Relaxed structures: amorphous Sn39Zn39Ga22 oxide

A learned potential made each cell by melting and quenching, and DFT then relaxed it at 0 K.

A cell of the glass, with its volume free (Ga8O60Sn16Zn16), relaxed in r2SCAN+rVV10:
100
Lattice="10.6757 0 0 0 10.6757 0 0 0 10.6757" pbc="T T T"
O 4.979 5.871 0.146
O 2.33 9.314 0.076
Zn 4.253 4.029 0.164
O 0.238 4.566 0.209
O 0.961 1.35 0.418
Zn 9.903 8.522 0.497
O 5.215 9.425 0.53
Zn 6.98 2.646 0.745
Sn 7.178 9.86 0.777
Zn 9.151 4.85 0.997
Zn 2.216 7.585 1.02
O 9.143 10.271 1.001
O 2.698 3.603 1.235
Sn 9.836 1.494 1.299
O 3.622 0.779 1.424
O 5.343 3.083 1.551
O 0.38 7.505 1.573
O 8.598 3.018 1.739
O 7.688 6.012 1.697
Ga 2.2 1.882 1.79
O 6.772 0.825 1.946
Ga 1.172 4.501 1.9
Zn 4.951 8.71 2.277
O 6.844 8.64 2.385
Ga 5.017 1.296 2.497
O 0.72 2.801 2.644
O 3.278 7.999 2.706
O 10.127 5.168 2.752
O 2.003 5.777 3.019
O 5.409 5.873 3.231
O 9.762 0.921 3.268
Zn 5.502 3.906 3.354
Sn 7.33 7.001 3.423
Sn 0.182 6.938 3.482
O 1.986 0.79 3.57
Zn 7.821 1.352 3.602
O 9.111 7.924 3.732
O 4.712 10.152 3.719
Zn 8.781 4.108 3.772
O 4.576 2.251 3.965
Sn 2.704 9.556 4.002
Zn 9.692 9.755 3.962
Sn 3.653 6.19 4.069
O 0.836 8.867 4.067
O 7.143 3.047 4.16
Sn 0.561 1.99 4.546
O 7.879 5.621 4.803
O 7.881 10.563 4.923
O 6.346 7.772 5.044
Zn 6.165 9.698 5.007
O 9.909 3.317 5.125
O 0.482 6.138 5.318
O 3.074 7.684 5.304
Zn 3.647 1.42 5.373
O 4.022 4.691 5.369
O 10.44 0.562 5.809
O 2.067 2.538 5.945
Zn 6.512 2.967 5.945
O 3.039 10.273 5.904
Zn 10.257 4.686 6.39
Sn 6.759 6.212 6.389
Ga 1.673 7.034 6.401
Ga 8.723 0.379 6.521
Zn 1.241 10.349 6.626
Zn 4.198 8.753 6.804
O 4.834 2.296 6.851
O 0.719 8.475 7.006
Sn 3.283 3.815 7.087
O 4.972 6.753 7.059
O 5.837 9.913 7.114
O 7.184 4.384 7.155
O 7.567 1.67 7.254
O 2.303 5.666 7.504
O 8.02 7.269 7.557
O 8.895 9.63 7.686
O 10.03 3.24 7.906
O 10.325 5.933 7.943
Ga 9.843 7.817 7.858
Sn 5.747 1.136 8.33
O 3.095 8.234 8.304
Sn 7.134 8.909 8.416
O 1.097 0.178 8.486
Sn 8.167 3.351 8.65
O 4.293 4.448 8.742
O 1.863 3.381 8.762
Sn 4.101 6.493 8.936
O 4.002 0.729 9.106
Sn 0.499 1.954 9.131
Ga 1.576 9.081 9.078
Sn 1.051 5.254 9.203
O 5.849 7.61 9.257
O 6.507 2.616 9.538
O 0.038 8.134 9.482
O 6.934 10.578 9.527
O 9.314 1.979 9.989
O 8.057 4.945 9.951
O 2.438 6.307 10.19
O 8.004 8.189 10.409
Sn 6.861 6.442 10.605
Ga 3.793 10.394 10.58

A cell of the glass, with its volume free (Ga10O63Sn16Zn16), relaxed in r2SCAN+rVV10:
105
Lattice="10.8199 0 0 0 10.8199 0 0 0 10.8199" pbc="T T T"
Ga 1.364 8.972 0.02
Sn 7.737 0.923 0.159
O 3.226 2.619 0.179
O 5.108 4.347 0.349
O 8.762 7.506 0.425
O 5.375 7.671 0.694
O 5.898 1.192 0.79
O 8.241 2.902 0.764
O 7.464 5.244 0.799
O 0.547 7.403 0.777
Sn 2.077 1.169 1.082
O 0.304 2.245 1.146
O 1.779 4.913 1.119
Ga 4.505 9.4 1.18
Zn 7.194 8.287 1.351
O 2.763 8.602 1.416
Zn 5.776 5.989 1.674
Sn 3.696 3.861 1.773
O 3.664 0.183 1.919
O 8.643 0.527 1.916
O 9.934 5.194 1.861
Zn 2.364 6.754 1.984
O 0.829 10.618 2.051
O 6.104 9.689 2.249
Ga 0.55 4.002 2.349
Ga 8.444 4.066 2.291
Sn 9.964 7.14 2.368
Zn 5.29 1.047 2.621
O 3.946 5.7 2.585
O 8.986 8.809 2.564
O 2.283 2.732 2.689
Sn 10.335 1.143 2.908
O 5.106 3.002 2.943
O 6.968 6.913 2.917
O 9.881 3.067 3.226
Zn 1.913 9.395 3.154
O 1.022 7.481 3.387
Sn 7.798 10.153 3.403
O 7.487 4.137 3.864
O 6.596 0.823 4.088
O 1.223 4.677 4.063
O 9.54 6.429 4.296
O 9.411 0.104 4.385
O 0.945 1.413 4.434
Zn 3.665 5.788 4.526
Ga 2.021 3.002 4.615
O 4.525 7.927 4.601
Sn 5.749 3.507 4.812
Sn 6.42 7.248 4.751
O 2.366 9.866 4.979
Sn 0.547 6.373 5.13
O 7.121 9.193 5.134
O 3.578 3.843 5.169
O 5.457 5.496 5.291
Zn 8.64 4.797 5.361
O 2.43 6.694 5.826
Sn 6.09 0.124 5.92
Ga 1.428 0.382 5.932
O 5.104 1.874 5.884
Zn 9.373 0.707 6.159
O 7.559 6.496 6.247
Sn 3.489 8.589 6.171
O 10.461 5.014 6.416
O -0.001 7.95 6.438
O 7.114 3.71 6.469
O 1.852 2.32 6.554
Zn 9.018 7.497 6.731
O 9.626 2.519 6.948
O 4.786 9.935 6.945
O 7.623 0.663 7.056
Zn 3.82 2.632 7.125
O 0.061 10.711 7.134
Zn 3.219 5.655 7.331
Zn 6.256 5.335 7.423
O 2.295 9.648 7.538
Sn 0.462 3.545 7.556
O 4.208 7.331 7.658
Sn 7.853 2.503 7.946
O 4.519 4.312 7.929
Ga 0.588 8.881 7.932
O 1.788 4.862 8.43
O 3.816 1.329 8.571
O 9.053 7.557 8.66
Ga 3.371 10.438 8.82
Zn 10.8 0.727 9.004
O 7.876 4.292 9.028
O 6.459 6.463 9.113
O 0.643 2.496 9.216
O 1.481 7.812 9.244
O 6.477 2.264 9.415
O 8.993 1.474 9.482
Sn 4.771 7.42 9.596
O 10.602 9.676 9.631
Zn 3.726 4.223 9.674
O 10.252 5.074 9.882
Sn 8.401 6.037 9.892
Ga 8.983 8.885 9.952
O 4.392 9.402 9.969
Sn 1.232 5.974 10.127
Zn 4.782 1.602 10.152
O 3.316 6.137 10.213
O 2.014 10.694 10.284
O 7.541 9.838 10.415
Zn 10.055 3.102 10.487
Ga 6.799 3.755 10.603

A cell of the glass, with its volume free (Ga8O60Sn16Zn16), relaxed in r2SCAN+rVV10:
100
Lattice="10.718 0 0 0 10.718 0 0 0 10.718" pbc="T T T"
Zn 5.117 4.882 0.136
O 9.539 0.884 0.224
O 4.118 1.022 0.264
O 9.141 3.867 0.264
Zn 1.551 6.567 0.337
Ga 6.082 7.824 0.377
O 1.489 0.527 0.606
O 7.357 9.177 0.793
O 3.919 3.736 1.106
O 6.445 6.057 1.102
O 7.007 0.965 1.241
Sn 5.32 2.178 1.331
Sn 8.458 5.573 1.337
O 10.31 9.129 1.448
O 0.067 5.84 1.461
O 2.784 9.254 1.511
Ga 10.671 0.212 1.648
Ga 3.071 0.346 1.641
Sn 0.061 3.814 1.574
O 2.881 6.419 1.786
O 5.292 8.233 2.182
O 10.381 2.004 2.413
Ga 3.058 4.662 2.41
Zn 8.162 2.102 2.505
Zn 10.532 7.596 2.63
O 8.654 7.012 2.74
Sn 6.688 9.833 2.665
O 5.023 0.273 2.761
O 6.352 3.072 2.781
O 8.928 4.08 2.786
O 1.496 3.879 3.031
Sn 3.179 8.08 3.006
O 2.866 1.498 3.085
Zn 5.664 6.575 3.16
O 0.555 0.036 3.55
O 8.12 0.33 3.551
O 4.298 4.998 3.689
O 1.333 7.735 3.819
Sn 1.11 2.005 3.976
Ga 4.043 0.614 4.374
O 6.845 5.676 4.38
O 6.906 8.636 4.355
O 2.955 9.721 4.469
Sn 5.81 3.928 4.56
O 4.238 7.366 4.578
Ga 8.941 3.889 4.682
Sn 8.275 7.109 4.772
O 9.686 8.635 4.786
O 4.671 2.318 4.964
Sn 0.985 9.355 5.016
Ga 8.926 10.33 5.058
O 10.466 2.932 5.186
O 7.456 2.968 5.318
O 9.476 5.544 5.256
Zn 3.441 5.849 5.474
Zn 5.064 8.824 5.485
O 5.17 10.682 5.689
O 2.172 1.944 5.791
O 10.505 0.123 6.013
Zn 6.575 1.251 6.096
O 4.674 4.56 6.271
O 1.871 5.847 6.55
O 7.812 10.499 6.532
Zn 0.065 4.949 6.554
Sn 3.829 2.785 6.753
O 7.874 7.418 6.788
Zn 0.502 1.954 6.876
O 1.136 8.832 7.005
O 5.131 8.466 7.45
O 5.593 2.155 7.563
Sn 7.176 9.057 7.76
O 10.265 6.414 7.866
Zn 10.515 10.092 7.914
O 0.1 3.605 8.009
O 8.047 4.474 8.007
Sn 1.363 7.149 8.047
O 2.952 2.78 8.49
Sn 8.423 6.302 8.509
Zn 5.063 6.771 8.503
O 0.408 1.055 8.645
Sn 6.597 3.373 8.732
O 8.086 1.865 8.975
Zn 1.767 4.175 9.034
O 5.316 4.996 8.957
O 8.88 9.527 8.984
Ga 4.515 9.562 9.006
O 2.874 10.225 8.97
O 6.225 10.346 9.063
O 6.915 7.506 9.181
O 2.335 5.955 9.362
Zn 2.364 1.329 9.635
Sn 9.966 2.489 9.572
O 0.807 8.059 9.828
O 4.535 8.017 10.079
Sn 7.784 0.219 10.254
O 8.965 6.625 10.424
Zn 9.627 8.436 10.546
Zn 1.89 9.453 10.489
O 0.961 3.184 10.595
O 6.312 3.248 10.67

A cell of the glass, with its volume free (Ga10O63Sn16Zn16), relaxed in r2SCAN+rVV10:
105
Lattice="10.8607 0 0 0 10.8607 0 0 0 10.8607" pbc="T T T"
O 6.181 4.09 0
Zn 6.875 0.482 0.082
O 9.438 6.088 0.064
O 1.312 5.145 0.285
Sn 2.433 6.778 0.271
Zn 3.556 1.051 0.411
O 3.632 3.052 0.514
O 9.11 3.7 0.791
Sn 5.684 8.067 0.896
Ga 10.438 4.993 1.25
O 4.25 6.3 1.233
O 9.507 9.151 1.321
O 6.5 9.855 1.329
Zn 8.669 7.398 1.359
Zn 4.967 4.236 1.605
O 1.675 8.032 1.706
O 6.812 1.502 1.878
Sn 0.624 1.868 1.881
O 9.568 1.279 1.988
O 0.99 10.706 1.992
O 3.782 0.331 2.147
Sn 8.128 2.926 2.301
O 6.953 7.295 2.323
O 0.453 3.785 2.421
O 4.309 8.545 2.363
O 10.024 6.354 2.518
O 6.722 4.369 2.603
Sn 2.591 9.624 2.76
Sn 9.907 10.312 2.898
Ga 6.606 10.765 2.897
O 2.239 5.721 3.032
Ga 3.797 6.838 3.142
O 1.979 2.101 3.369
Sn 0.728 7.151 3.447
O 4.092 3.527 3.45
Ga 6.776 5.941 3.52
Ga 1.965 3.984 3.616
Sn 3.827 1.477 3.84
O 8.102 10.176 3.839
O 8.941 3.453 3.998
O 2.54 7.972 4.138
O 0.142 9.046 4.066
O 5.009 5.93 4.199
O 5.564 0.443 4.341
O 10.583 0.809 4.439
O 2.758 10.604 4.634
Zn 9.231 5.131 4.961
O 0.098 6.088 4.975
Ga 4.779 4.261 5.102
O 7.651 6.368 5.109
Zn 9.567 2.23 5.337
O 4.996 8.258 5.434
O 1.852 3.964 5.486
O 6.533 3.77 5.628
O 4.251 2.197 5.705
Sn 0.826 10.558 5.686
Zn 4.744 10.101 5.835
Zn 8.113 10.216 5.761
Zn 3.035 8.105 5.996
Ga 6.471 7.44 6.121
O 8.064 1.293 6.373
O 10.048 3.866 6.395
Sn 6.171 1.955 6.486
Sn 0.882 5.302 6.652
O 9.85 10.179 6.651
Zn 2.75 2.806 6.823
O 4.077 4.565 6.788
O 1.256 8.898 6.763
O 1.564 1.086 6.956
O 7.429 8.779 6.992
O 2.395 6.646 7.176
Zn 10.11 8.356 7.193
O 5.54 0.25 7.289
Zn 7.018 4.676 7.398
O 10.362 6.502 7.445
O 3.664 9.379 7.579
O 6.021 6.433 7.673
Zn 9.076 0.473 8.114
Sn 4.078 6.079 8.091
O 6.1 3.047 8.157
Ga 9.938 3.623 8.246
O 0.854 4.301 8.537
O 10.237 1.881 8.698
O 8.467 4.606 8.655
Sn 2.061 8.918 8.71
O 2.889 2.486 8.792
Ga 4.628 10.552 8.84
Sn 1.278 1.144 8.978
O 9.301 8.339 9.062
Sn 7.364 8.743 9.071
O 0.446 10.21 9.161
Zn 10.183 6.527 9.298
O 7.918 10.668 9.47
O 3.683 4.843 9.572
O 3.497 7.505 9.562
Sn 4.906 3.115 9.721
O 2.894 10.686 9.742
O 5.524 9.213 9.781
O 0.968 7.738 9.961
O 5.196 1.116 10.077
Ga 2.091 3.789 10.081
Zn 7.862 4.901 10.496
O 7.081 7.307 10.516
Zn 10.365 9.216 10.518
O 1.201 2.138 10.817
